Relaxed structures from a DFT study of these cases:
- a single Cu adatom on bare β-Si3N4(0001)
- a 2-atom Cu cluster on bare β-Si3N4(0001)
- a 3-atom Cu cluster on bare β-Si3N4(0001)
- a 4-atom Cu cluster on bare β-Si3N4(0001)
- a 5-atom Cu cluster on bare β-Si3N4(0001)
- a 6-atom Cu cluster on bare β-Si3N4(0001)

They can include metastable forms and reference structures, such as a clean host or a free molecule. Learned potentials proposed many of the starting structures, and made any amorphous part.

A slab (Cu5H18N60Si45, net moment 1 μB), relaxed in PBEsol with the first 60 atoms held:
128
Lattice="13.1581 0 0 -6.5791 11.3953 0 0 0 25.8" pbc="T T F"
H 10.907 0.976 2
H 6.859 1.36 2
H 1.971 1.461 2
H 4.328 4.775 2
H 0.28 5.159 2
H 8.55 5.26 2
H -2.251 8.573 2
H 6.859 8.957 2
H 1.971 9.058 2
H 4.547 1.866 2.36
H -0.658 2.726 2.36
H 9.269 3.005 2.36
H -2.032 5.664 2.36
H 5.922 6.525 2.36
H 2.69 6.803 2.36
H 4.547 9.463 2.36
H -0.657 10.323 2.36
H -3.889 10.601 2.36
N 8.772 0 3.197
Si 10.487 0.212 3.197
Si 7.731 1.379 3.197
Si 1.52 2.207 3.197
N -0.204 2.392 3.197
N 4.609 2.426 3.197
N 8.752 2.779 3.197
N 2.193 3.798 3.197
Si 3.908 4.011 3.197
Si 1.152 5.177 3.197
Si 8.099 6.006 3.197
N -1.97 6.225 3.197
N 6.376 6.19 3.197
N 2.173 6.577 3.197
N -4.386 7.597 3.197
Si -2.672 7.809 3.197
Si 7.731 8.975 3.197
Si 1.52 9.804 3.197
N -0.204 9.989 3.197
N 4.609 10.023 3.197
N -4.406 10.375 3.197
N 4.386 0 4.649
N 10.985 1.02 4.649
N 1.97 1.372 4.649
N 6.782 1.406 4.649
Si 5.059 1.591 4.649
Si -1.152 2.42 4.649
Si 9.251 3.586 4.649
N -2.193 3.798 4.649
N 4.406 4.818 4.649
N 0.203 5.205 4.649
N 8.549 5.171 4.649
Si -1.52 5.39 4.649
Si 5.427 6.218 4.649
Si 2.672 7.384 4.649
N 4.386 7.597 4.649
N -2.173 8.617 4.649
N 1.97 8.969 4.649
N 6.782 9.003 4.649
Si 5.059 9.188 4.649
Si -1.152 10.017 4.649
Si -3.908 11.183 4.649
N 8.772 0.013 6.147
Si 10.509 0.207 6.125
Si 7.747 1.409 6.083
Si 1.491 2.191 6.116
N -0.228 2.389 6.113
N 4.659 2.411 6.131
N 8.736 2.827 6.123
N 2.202 3.792 6.144
Si 3.92 3.976 6.073
Si 1.16 5.187 6.079
Si 8.08 6.01 6.077
N 6.352 6.148 6.12
N -1.937 6.226 6.112
N 2.156 6.605 6.111
N 8.766 7.597 6.144
Si -2.663 7.799 6.082
Si 7.729 9.004 6.113
Si 1.503 9.811 6.077
N -0.225 9.965 6.112
N 4.61 10.006 6.098
N -4.397 10.395 6.109
N 0.215 5.13 7.543
N -2.25 8.655 7.549
N 2.03 9.023 7.537
N 10.97 1.014 7.589
N 1.982 1.394 7.564
N 6.829 1.36 7.575
Si 5.105 1.568 7.628
Si -1.168 2.442 7.614
N 10.949 3.821 7.588
N 4.386 4.772 7.565
N 8.55 5.224 7.563
Si -1.516 5.403 7.64
Si 5.407 6.183 7.609
Si 2.639 7.389 7.636
N 4.369 7.54 7.575
N 6.776 8.985 7.55
Si 5.03 9.14 7.568
Si -1.127 9.999 7.649
Si -3.896 11.185 7.602
N -2.17 11.394 7.627
Si 9.241 3.607 7.652
Si 8.011 1.457 8.816
Si 3.81 3.783 8.809
Si 1.367 5.23 8.787
Si 7.961 6.192 8.817
Si -2.754 7.599 8.784
Si 1.414 10.008 8.79
N -0.201 2.502 9.027
N -1.969 6.215 9.046
N 4.416 9.881 8.967
N -0.184 10.008 9.046
N -4.359 10.325 9.008
Si 10.628 0.141 9.099
Si 1.451 2.12 9.105
N 4.618 2.373 9.095
N 8.764 2.857 9.083
N 6.327 6.212 9.084
N 2.191 6.594 9.054
Si 7.645 9.084 9.102
N 8.822 0.031 9.321
N 2.178 3.799 9.29
N -4.4 7.622 9.297
Cu 5.924 7.861 10.006
Cu 3.362 1.274 10.067
Cu 12.313 1.192 10.239
Cu 5.859 10.201 10.219
Cu 1.36 0.072 10.294

A slab (Cu5H18N60Si45, net moment 1 μB), relaxed in rev-vdW-DF2 with the first 60 atoms held:
128
Lattice="13.1581 0 0 -6.5791 11.3953 0 0 0 25.8" pbc="T T F"
H 10.907 0.976 2
H 6.859 1.36 2
H 1.971 1.461 2
H 4.328 4.775 2
H 0.28 5.159 2
H 8.55 5.26 2
H -2.251 8.573 2
H 6.859 8.957 2
H 1.971 9.058 2
H 4.547 1.866 2.36
H -0.658 2.726 2.36
H 9.269 3.005 2.36
H -2.032 5.664 2.36
H 5.922 6.525 2.36
H 2.69 6.803 2.36
H 4.547 9.463 2.36
H -0.657 10.323 2.36
H -3.889 10.601 2.36
N 8.772 0 3.197
Si 10.487 0.212 3.197
Si 7.731 1.379 3.197
Si 1.52 2.207 3.197
N -0.204 2.392 3.197
N 4.609 2.426 3.197
N 8.752 2.779 3.197
N 2.193 3.798 3.197
Si 3.908 4.011 3.197
Si 1.152 5.177 3.197
Si 8.099 6.006 3.197
N -1.97 6.225 3.197
N 6.376 6.19 3.197
N 2.173 6.577 3.197
N -4.386 7.597 3.197
Si -2.672 7.809 3.197
Si 7.731 8.975 3.197
Si 1.52 9.804 3.197
N -0.204 9.989 3.197
N 4.609 10.023 3.197
N -4.406 10.375 3.197
N 4.386 0 4.649
N 10.985 1.02 4.649
N 1.97 1.372 4.649
N 6.782 1.406 4.649
Si 5.059 1.591 4.649
Si -1.152 2.42 4.649
Si 9.251 3.586 4.649
N -2.193 3.798 4.649
N 4.406 4.818 4.649
N 0.203 5.205 4.649
N 8.549 5.171 4.649
Si -1.52 5.39 4.649
Si 5.427 6.218 4.649
Si 2.672 7.384 4.649
N 4.386 7.597 4.649
N -2.173 8.617 4.649
N 1.97 8.969 4.649
N 6.782 9.003 4.649
Si 5.059 9.188 4.649
Si -1.152 10.017 4.649
Si -3.908 11.183 4.649
N 8.773 0.012 6.148
Si 10.511 0.207 6.13
Si 7.747 1.409 6.089
Si 1.491 2.188 6.123
N -0.229 2.386 6.12
N 4.658 2.41 6.135
N 8.739 2.826 6.127
N 2.201 3.792 6.144
Si 3.919 3.976 6.078
Si 1.16 5.189 6.085
Si 8.079 6.01 6.082
N -1.934 6.224 6.119
N 6.351 6.15 6.125
N 2.156 6.609 6.118
N 8.766 7.598 6.144
Si -2.662 7.798 6.088
Si 7.727 9.005 6.12
Si 1.5 9.81 6.084
N -0.229 9.965 6.12
N 4.613 10.005 6.104
N -4.4 10.399 6.116
N 4.403 0 7.638
N 10.97 1.011 7.602
N 1.982 1.398 7.581
N 6.828 1.364 7.584
Si 5.103 1.57 7.638
Si -1.163 2.436 7.628
N -2.204 3.818 7.599
N 4.385 4.777 7.569
N 0.223 5.133 7.558
N 8.552 5.223 7.569
Si 5.408 6.185 7.617
Si 2.639 7.396 7.648
N 4.37 7.545 7.585
N -2.254 8.648 7.563
N 2.021 9.027 7.552
N 6.777 8.98 7.565
Si 5.032 9.146 7.579
Si -3.903 11.185 7.616
Si 9.243 3.608 7.658
Si -1.508 5.401 7.651
Si -1.137 9.995 7.661
Si 7.987 1.465 8.85
Si 3.833 3.808 8.842
Si 1.359 5.241 8.822
Si 7.968 6.161 8.85
Si -2.741 7.602 8.819
Si 1.402 9.992 8.825
N -0.197 2.496 9.047
N 4.42 9.893 8.978
N -4.373 10.328 9.025
Si 10.614 0.144 9.114
Si 1.458 2.127 9.123
N 4.63 2.386 9.106
N 8.765 2.858 9.095
N -1.963 6.208 9.065
N 6.33 6.198 9.094
N 2.196 6.602 9.073
Si 7.646 9.075 9.117
N -0.2 10.004 9.067
N 8.805 0.032 9.332
N 2.19 3.808 9.3
N 8.76 7.607 9.307
Cu 5.938 7.83 10.101
Cu 3.388 1.307 10.164
Cu 12.264 1.222 10.311
Cu 5.856 10.194 10.28
Cu 1.371 0.089 10.362

A slab (Cu5H18N60Si45, net moment 1 μB), relaxed in PBEsol with the first 60 atoms held:
128
Lattice="13.1581 0 0 -6.5791 11.3953 0 0 0 25.8" pbc="T T F"
H 10.907 0.976 2
H 6.859 1.36 2
H 1.971 1.461 2
H 4.328 4.775 2
H 0.28 5.159 2
H 8.55 5.26 2
H -2.251 8.573 2
H 6.859 8.957 2
H 1.971 9.058 2
H 4.547 1.866 2.36
H -0.658 2.726 2.36
H 9.269 3.005 2.36
H -2.032 5.664 2.36
H 5.922 6.525 2.36
H 2.69 6.803 2.36
H 4.547 9.463 2.36
H -0.657 10.323 2.36
H -3.889 10.601 2.36
N 8.772 0 3.197
Si 10.487 0.212 3.197
Si 7.731 1.379 3.197
Si 1.52 2.207 3.197
N -0.204 2.392 3.197
N 4.609 2.426 3.197
N 8.752 2.779 3.197
N 2.193 3.798 3.197
Si 3.908 4.011 3.197
Si 1.152 5.177 3.197
Si 8.099 6.006 3.197
N -1.97 6.225 3.197
N 6.376 6.19 3.197
N 2.173 6.577 3.197
N -4.386 7.597 3.197
Si -2.672 7.809 3.197
Si 7.731 8.975 3.197
Si 1.52 9.804 3.197
N -0.204 9.989 3.197
N 4.609 10.023 3.197
N -4.406 10.375 3.197
N 4.386 0 4.649
N 10.985 1.02 4.649
N 1.97 1.372 4.649
N 6.782 1.406 4.649
Si 5.059 1.591 4.649
Si -1.152 2.42 4.649
Si 9.251 3.586 4.649
N -2.193 3.798 4.649
N 4.406 4.818 4.649
N 0.203 5.205 4.649
N 8.549 5.171 4.649
Si -1.52 5.39 4.649
Si 5.427 6.218 4.649
Si 2.672 7.384 4.649
N 4.386 7.597 4.649
N -2.173 8.617 4.649
N 1.97 8.969 4.649
N 6.782 9.003 4.649
Si 5.059 9.188 4.649
Si -1.152 10.017 4.649
Si -3.908 11.183 4.649
Si 10.493 0.197 6.08
Si 7.735 1.399 6.108
Si 1.507 2.205 6.081
N -0.22 2.354 6.113
N 4.627 2.409 6.115
N 8.761 2.796 6.107
N 2.194 3.805 6.138
Si 3.93 3.991 6.106
Si 1.169 5.199 6.075
Si 8.084 6 6.11
N -1.917 6.221 6.121
N 6.36 6.193 6.101
N 2.154 6.627 6.129
N -4.38 7.597 6.14
Si -2.655 7.788 6.084
Si 7.738 8.99 6.082
Si 1.479 9.802 6.082
N -0.242 9.95 6.127
N 4.65 10.023 6.115
N -4.427 10.409 6.113
N 2.187 11.385 6.142
N 10.893 1.056 7.548
N 2.052 1.423 7.548
N 4.382 4.825 7.544
N 6.799 1.368 7.562
Si 5.059 1.569 7.611
Si -1.142 2.403 7.64
Si 9.301 3.603 7.581
N -2.148 3.807 7.574
N 0.256 5.18 7.565
N 8.581 5.196 7.56
Si -1.489 5.398 7.648
Si 5.399 6.243 7.566
Si 2.655 7.433 7.625
N 4.361 7.627 7.607
N -2.256 8.614 7.569
N 6.792 8.904 7.553
N 1.978 9.033 7.578
Si 5.068 9.216 7.648
Si -3.921 11.172 7.645
N -2.205 11.381 7.606
Si -1.179 9.995 7.657
Si 10.372 0.013 8.789
Si 1.374 2.369 8.782
Si 1.399 5.19 8.807
Si -2.73 7.548 8.816
Si 7.972 8.979 8.784
Si 1.306 10.015 8.812
Si 7.721 1.527 9.039
N -0.216 2.395 9.05
N 4.652 2.425 9.04
N 8.87 2.764 9.004
N 6.37 6.305 8.97
N 4.576 10.018 9.05
N -4.404 10.366 9.046
Si 4.052 4.017 9.085
Si 8.017 5.913 9.062
N -1.923 6.177 9.078
N 2.228 6.591 9.091
N -0.279 9.985 9.087
N 8.721 0.046 9.31
N 2.237 3.774 9.28
N 8.774 7.539 9.311
Cu 3.832 6.075 10.051
Cu 6.021 2.536 10.322
Cu 8.059 3.902 10.28
Cu 5.941 5.053 10.334
Cu 6.655 3.832 12.187

A slab (Cu5H18N60Si45, net moment 1 μB), relaxed in rev-vdW-DF2 with the first 60 atoms held:
128
Lattice="13.1581 0 0 -6.5791 11.3953 0 0 0 25.8" pbc="T T F"
H 10.907 0.976 2
H 6.859 1.36 2
H 1.971 1.461 2
H 4.328 4.775 2
H 0.28 5.159 2
H 8.55 5.26 2
H -2.251 8.573 2
H 6.859 8.957 2
H 1.971 9.058 2
H 4.547 1.866 2.36
H -0.658 2.726 2.36
H 9.269 3.005 2.36
H -2.032 5.664 2.36
H 5.922 6.525 2.36
H 2.69 6.803 2.36
H 4.547 9.463 2.36
H -0.657 10.323 2.36
H -3.889 10.601 2.36
N 8.772 0 3.197
Si 10.487 0.212 3.197
Si 7.731 1.379 3.197
Si 1.52 2.207 3.197
N -0.204 2.392 3.197
N 4.609 2.426 3.197
N 8.752 2.779 3.197
N 2.193 3.798 3.197
Si 3.908 4.011 3.197
Si 1.152 5.177 3.197
Si 8.099 6.006 3.197
N -1.97 6.225 3.197
N 6.376 6.19 3.197
N 2.173 6.577 3.197
N -4.386 7.597 3.197
Si -2.672 7.809 3.197
Si 7.731 8.975 3.197
Si 1.52 9.804 3.197
N -0.204 9.989 3.197
N 4.609 10.023 3.197
N -4.406 10.375 3.197
N 4.386 0 4.649
N 10.985 1.02 4.649
N 1.97 1.372 4.649
N 6.782 1.406 4.649
Si 5.059 1.591 4.649
Si -1.152 2.42 4.649
Si 9.251 3.586 4.649
N -2.193 3.798 4.649
N 4.406 4.818 4.649
N 0.203 5.205 4.649
N 8.549 5.171 4.649
Si -1.52 5.39 4.649
Si 5.427 6.218 4.649
Si 2.672 7.384 4.649
N 4.386 7.597 4.649
N -2.173 8.617 4.649
N 1.97 8.969 4.649
N 6.782 9.003 4.649
Si 5.059 9.188 4.649
Si -1.152 10.017 4.649
Si -3.908 11.183 4.649
Si 10.495 0.195 6.086
Si 7.734 1.401 6.113
Si 1.505 2.204 6.087
N -0.223 2.352 6.12
N 4.631 2.409 6.122
N 8.76 2.799 6.112
N 2.195 3.804 6.138
Si 3.933 3.993 6.114
Si 1.169 5.199 6.08
Si 8.083 5.998 6.115
N -1.918 6.22 6.126
N 6.357 6.191 6.107
N 2.155 6.627 6.133
N -4.381 7.596 6.14
Si -2.655 7.788 6.09
Si 7.739 8.992 6.088
Si 1.48 9.802 6.088
N -0.243 9.951 6.131
N 4.652 10.019 6.123
N -4.426 10.412 6.121
N 2.187 11.387 6.142
N 10.895 1.045 7.561
N 2.046 1.429 7.561
N 6.804 1.373 7.576
Si 5.064 1.575 7.625
Si 9.295 3.603 7.592
N -2.152 3.805 7.583
N 4.379 4.824 7.561
N 0.254 5.177 7.571
N 8.577 5.196 7.572
Si 5.402 6.238 7.58
Si 2.653 7.432 7.635
N 4.361 7.622 7.619
N -2.252 8.61 7.579
N 6.799 8.906 7.566
N 1.975 9.032 7.588
N -2.203 11.385 7.616
Si -1.148 2.397 7.65
Si -1.489 5.395 7.655
Si 5.075 9.212 7.659
Si -1.18 9.994 7.666
Si -3.922 11.181 7.656
Si 10.392 0.014 8.825
Si 1.369 2.355 8.817
Si 1.37 5.196 8.839
Si -2.714 7.561 8.849
Si 7.962 8.992 8.82
Si 1.312 9.992 8.846
N 8.871 2.761 9.019
N 6.373 6.3 8.989
Si 7.727 1.519 9.057
N -0.225 2.393 9.067
N 4.653 2.43 9.06
Si 4.046 4.02 9.107
Si 8.021 5.917 9.08
N -1.92 6.176 9.09
N 2.212 6.595 9.103
N -0.28 9.984 9.101
N 4.587 10.009 9.07
N -4.402 10.377 9.065
N 8.729 0.034 9.322
N 2.223 3.778 9.293
N 8.78 7.549 9.324
Cu 3.804 6.082 10.129
Cu 8.088 3.913 10.334
Cu 6.027 2.5 10.378
Cu 5.935 5.053 10.389
Cu 6.665 3.818 12.273

A slab (Cu6H18N60Si45), relaxed in r2SCAN+rVV10 with the first 60 atoms held:
129
Lattice="13.1581 0 0 -6.5791 11.3953 0 0 0 25.8" pbc="T T F"
H 10.907 0.976 2
H 6.859 1.36 2
H 1.971 1.461 2
H 4.328 4.775 2
H 0.28 5.159 2
H 8.55 5.26 2
H -2.251 8.573 2
H 6.859 8.957 2
H 1.971 9.058 2
H 4.547 1.866 2.36
H -0.658 2.726 2.36
H 9.269 3.005 2.36
H -2.032 5.664 2.36
H 5.922 6.525 2.36
H 2.69 6.803 2.36
H 4.547 9.463 2.36
H -0.657 10.323 2.36
H -3.889 10.601 2.36
N 8.772 0 3.197
Si 10.487 0.212 3.197
Si 7.731 1.379 3.197
Si 1.52 2.207 3.197
N -0.204 2.392 3.197
N 4.609 2.426 3.197
N 8.752 2.779 3.197
N 2.193 3.798 3.197
Si 3.908 4.011 3.197
Si 1.152 5.177 3.197
Si 8.099 6.006 3.197
N -1.97 6.225 3.197
N 6.376 6.19 3.197
N 2.173 6.577 3.197
N -4.386 7.597 3.197
Si -2.672 7.809 3.197
Si 7.731 8.975 3.197
Si 1.52 9.804 3.197
N -0.204 9.989 3.197
N 4.609 10.023 3.197
N -4.406 10.375 3.197
N 4.386 0 4.649
N 10.985 1.02 4.649
N 1.97 1.372 4.649
N 6.782 1.406 4.649
Si 5.059 1.591 4.649
Si -1.152 2.42 4.649
Si 9.251 3.586 4.649
N -2.193 3.798 4.649
N 4.406 4.818 4.649
N 0.203 5.205 4.649
N 8.549 5.171 4.649
Si -1.52 5.39 4.649
Si 5.427 6.218 4.649
Si 2.672 7.384 4.649
N 4.386 7.597 4.649
N -2.173 8.617 4.649
N 1.97 8.969 4.649
N 6.782 9.003 4.649
Si 5.059 9.188 4.649
Si -1.152 10.017 4.649
Si -3.908 11.183 4.649
Si 10.49 0.18 6.066
Si 7.736 1.398 6.078
Si 1.489 2.212 6.069
N -0.235 2.362 6.115
N 4.631 2.413 6.098
N 8.734 2.818 6.112
N 2.173 3.798 6.125
Si 3.901 3.968 6.054
Si 1.153 5.211 6.114
Si 8.108 6.023 6.073
N -1.971 6.205 6.096
N 6.384 6.187 6.078
N 2.193 6.594 6.1
N -4.375 7.613 6.134
Si -2.637 7.806 6.128
Si 7.759 9.008 6.072
Si 1.473 9.784 6.12
N -0.239 9.983 6.111
N 4.66 10.014 6.122
N -4.426 10.429 6.118
N 2.195 11.385 6.144
N 6.795 1.355 7.537
N 4.363 4.829 7.465
Si 5.434 6.173 7.518
N 4.362 0.038 7.589
N 10.96 0.978 7.554
N 1.963 1.438 7.552
Si 5.062 1.619 7.64
Si -1.189 2.397 7.599
Si 9.21 3.61 7.643
N 10.945 3.768 7.562
N 8.507 5.23 7.575
N 0.235 5.275 7.574
Si -1.53 5.367 7.578
Si 2.696 7.397 7.564
N 4.428 7.601 7.572
N -2.2 8.609 7.593
N 6.837 8.94 7.562
N 1.951 8.96 7.569
Si 5.124 9.182 7.608
Si -1.184 10.046 7.621
Si -3.919 11.227 7.643
Si 7.942 1.42 8.782
Si 1.384 2.419 8.793
Si 3.874 3.911 8.844
Si 7.893 6.215 8.825
Si -5.15 9.066 8.806
Si 3.814 11.382 8.793
N -0.244 2.44 9.042
N 4.596 2.473 9.008
N 8.764 2.783 9.033
N -2.16 6.082 8.958
N 2.432 6.465 9.014
N -0.207 10.127 8.993
Si 1.11 5.321 9.144
N 6.254 6.183 9.052
Si -2.517 7.723 9.12
Si 1.408 9.7 9.116
N 4.623 9.975 9.058
N -4.414 10.463 9.054
N 2.184 3.836 9.258
N 8.76 7.612 9.307
N 2.188 11.385 9.258
Cu 4.279 6.364 9.679
Cu -0.678 4.097 9.987
Cu -0.676 6.437 10.24
Cu 3.372 8.939 10.157
Cu -0.833 8.782 10.256
Cu 1.395 7.678 10.35

A slab (Cu6H18N60Si45), relaxed in r2SCAN+rVV10 with the first 60 atoms held:
129
Lattice="13.1581 0 0 -6.5791 11.3953 0 0 0 25.8" pbc="T T F"
H 10.907 0.976 2
H 6.859 1.36 2
H 1.971 1.461 2
H 4.328 4.775 2
H 0.28 5.159 2
H 8.55 5.26 2
H -2.251 8.573 2
H 6.859 8.957 2
H 1.971 9.058 2
H 4.547 1.866 2.36
H -0.658 2.726 2.36
H 9.269 3.005 2.36
H -2.032 5.664 2.36
H 5.922 6.525 2.36
H 2.69 6.803 2.36
H 4.547 9.463 2.36
H -0.657 10.323 2.36
H -3.889 10.601 2.36
N 8.772 0 3.197
Si 10.487 0.212 3.197
Si 7.731 1.379 3.197
Si 1.52 2.207 3.197
N -0.204 2.392 3.197
N 4.609 2.426 3.197
N 8.752 2.779 3.197
N 2.193 3.798 3.197
Si 3.908 4.011 3.197
Si 1.152 5.177 3.197
Si 8.099 6.006 3.197
N -1.97 6.225 3.197
N 6.376 6.19 3.197
N 2.173 6.577 3.197
N -4.386 7.597 3.197
Si -2.672 7.809 3.197
Si 7.731 8.975 3.197
Si 1.52 9.804 3.197
N -0.204 9.989 3.197
N 4.609 10.023 3.197
N -4.406 10.375 3.197
N 4.386 0 4.649
N 10.985 1.02 4.649
N 1.97 1.372 4.649
N 6.782 1.406 4.649
Si 5.059 1.591 4.649
Si -1.152 2.42 4.649
Si 9.251 3.586 4.649
N -2.193 3.798 4.649
N 4.406 4.818 4.649
N 0.203 5.205 4.649
N 8.549 5.171 4.649
Si -1.52 5.39 4.649
Si 5.427 6.218 4.649
Si 2.672 7.384 4.649
N 4.386 7.597 4.649
N -2.173 8.617 4.649
N 1.97 8.969 4.649
N 6.782 9.003 4.649
Si 5.059 9.188 4.649
Si -1.152 10.017 4.649
Si -3.908 11.183 4.649
Si 10.498 0.181 6.07
Si 7.744 1.394 6.072
Si 1.487 2.213 6.07
N -0.236 2.353 6.12
N 4.634 2.419 6.105
N 8.746 2.804 6.104
N 2.183 3.792 6.139
Si 3.913 3.992 6.072
Si 1.151 5.21 6.115
Si 8.079 6.01 6.072
N -1.969 6.203 6.095
N 6.356 6.172 6.105
N 2.192 6.589 6.095
N -4.386 7.609 6.139
Si -2.643 7.793 6.115
Si 7.752 9.001 6.07
Si 1.491 9.788 6.115
N -0.223 9.999 6.095
N 4.659 10.014 6.12
N -4.423 10.423 6.12
N 2.203 11.39 6.139
N 6.801 1.349 7.531
N 4.347 4.831 7.531
N 8.589 5.215 7.531
N 4.365 0.027 7.587
N 10.962 0.975 7.564
N 1.942 1.415 7.563
Si 5.078 1.609 7.629
Si -1.189 2.395 7.609
Si 9.225 3.593 7.629
N 10.951 3.767 7.587
N 0.21 5.209 7.556
Si -1.534 5.371 7.582
Si 5.434 6.193 7.63
Si 2.694 7.381 7.582
N 4.419 7.601 7.588
N -2.173 8.608 7.556
N 1.962 8.973 7.556
N 6.833 9.005 7.563
Si 5.099 9.168 7.61
Si -1.16 10.038 7.581
Si -3.911 11.227 7.609
Si 7.946 1.413 8.78
Si 1.369 2.411 8.803
Si 3.83 3.807 8.78
Si 7.962 6.175 8.78
Si -5.176 9.004 8.804
Si 3.806 11.375 8.803
N 4.599 2.414 9.024
N 8.768 2.775 9.024
N -2.106 6.147 8.966
N 6.371 6.206 9.024
N 2.307 6.498 8.967
N -0.203 10.145 8.967
N -0.253 2.424 9.063
Si 1.101 5.327 9.103
Si -2.516 7.778 9.104
Si 1.415 9.685 9.104
N 4.607 9.966 9.063
N -4.355 10.403 9.063
N 2.185 3.819 9.27
N -4.363 7.594 9.271
N 2.179 11.377 9.27
Cu -0.624 4.077 10.038
Cu 3.363 8.817 10.038
Cu -2.736 9.902 10.036
Cu -0.689 6.406 10.304
Cu 1.377 7.598 10.303
Cu -0.689 8.79 10.303

A slab (Cu6H18N60Si45), relaxed in r2SCAN+rVV10 with the first 60 atoms held:
129
Lattice="13.1581 0 0 -6.5791 11.3953 0 0 0 25.8" pbc="T T F"
H 10.907 0.976 2
H 6.859 1.36 2
H 1.971 1.461 2
H 4.328 4.775 2
H 0.28 5.159 2
H 8.55 5.26 2
H -2.251 8.573 2
H 6.859 8.957 2
H 1.971 9.058 2
H 4.547 1.866 2.36
H -0.658 2.726 2.36
H 9.269 3.005 2.36
H -2.032 5.664 2.36
H 5.922 6.525 2.36
H 2.69 6.803 2.36
H 4.547 9.463 2.36
H -0.657 10.323 2.36
H -3.889 10.601 2.36
N 8.772 0 3.197
Si 10.487 0.212 3.197
Si 7.731 1.379 3.197
Si 1.52 2.207 3.197
N -0.204 2.392 3.197
N 4.609 2.426 3.197
N 8.752 2.779 3.197
N 2.193 3.798 3.197
Si 3.908 4.011 3.197
Si 1.152 5.177 3.197
Si 8.099 6.006 3.197
N -1.97 6.225 3.197
N 6.376 6.19 3.197
N 2.173 6.577 3.197
N -4.386 7.597 3.197
Si -2.672 7.809 3.197
Si 7.731 8.975 3.197
Si 1.52 9.804 3.197
N -0.204 9.989 3.197
N 4.609 10.023 3.197
N -4.406 10.375 3.197
N 4.386 0 4.649
N 10.985 1.02 4.649
N 1.97 1.372 4.649
N 6.782 1.406 4.649
Si 5.059 1.591 4.649
Si -1.152 2.42 4.649
Si 9.251 3.586 4.649
N -2.193 3.798 4.649
N 4.406 4.818 4.649
N 0.203 5.205 4.649
N 8.549 5.171 4.649
Si -1.52 5.39 4.649
Si 5.427 6.218 4.649
Si 2.672 7.384 4.649
N 4.386 7.597 4.649
N -2.173 8.617 4.649
N 1.97 8.969 4.649
N 6.782 9.003 4.649
Si 5.059 9.188 4.649
Si -1.152 10.017 4.649
Si -3.908 11.183 4.649
N 8.771 0.012 6.129
Si 10.513 0.191 6.108
Si 7.757 1.408 6.066
Si 1.494 2.2 6.1
N -0.224 2.392 6.101
N 4.658 2.424 6.117
N 8.74 2.83 6.126
N 2.197 3.797 6.126
Si 3.914 3.988 6.068
Si 1.161 5.195 6.074
Si 8.063 6.005 6.076
N -1.935 6.217 6.11
N 6.342 6.152 6.116
N 2.157 6.609 6.108
N 8.765 7.588 6.131
Si -2.667 7.787 6.072
Si 7.732 8.995 6.11
Si 1.501 9.809 6.071
N -0.225 9.96 6.11
N 4.621 10.003 6.105
N -4.391 10.386 6.092
N 10.959 1.017 7.55
N 1.997 1.39 7.529
N 4.356 4.794 7.548
N 0.219 5.126 7.543
N -2.26 8.637 7.536
N 2.025 9.025 7.535
N 4.43 0.011 7.585
N 6.833 1.405 7.556
Si 5.102 1.584 7.604
Si -1.156 2.417 7.591
Si 9.254 3.639 7.62
N -2.196 3.811 7.623
N 8.564 5.233 7.567
Si -1.506 5.408 7.641
Si 5.406 6.2 7.639
Si 2.659 7.396 7.631
N 4.374 7.575 7.582
N 6.796 8.978 7.559
Si 5.057 9.16 7.599
Si -1.153 9.984 7.632
Si -3.868 11.194 7.554
Si 7.977 1.404 8.793
Si 3.828 3.806 8.802
Si 1.377 5.228 8.775
Si 7.889 6.201 8.805
Si -2.792 7.604 8.779
Si 1.362 9.96 8.778
N -4.27 10.319 8.943
N -0.176 2.412 8.982
N -1.993 6.228 9.025
N 2.172 6.599 9.027
N -0.225 9.989 9.033
N 4.572 9.989 9
Si 10.612 0.189 9.083
Si 1.474 2.095 9.066
N 4.619 2.387 9.061
N 8.793 2.801 9.068
N 6.306 6.151 9.055
Si 7.701 9.126 9.063
N 2.187 3.79 9.255
N 8.717 7.625 9.28
N 2.205 11.377 9.253
Cu 3.376 1.245 10.041
Cu 10.354 2.255 10.098
Cu 5.974 10.082 10.29
Cu -5.151 11.359 10.3
Cu 12.411 1.174 10.352
Cu -6.547 11.337 12.189
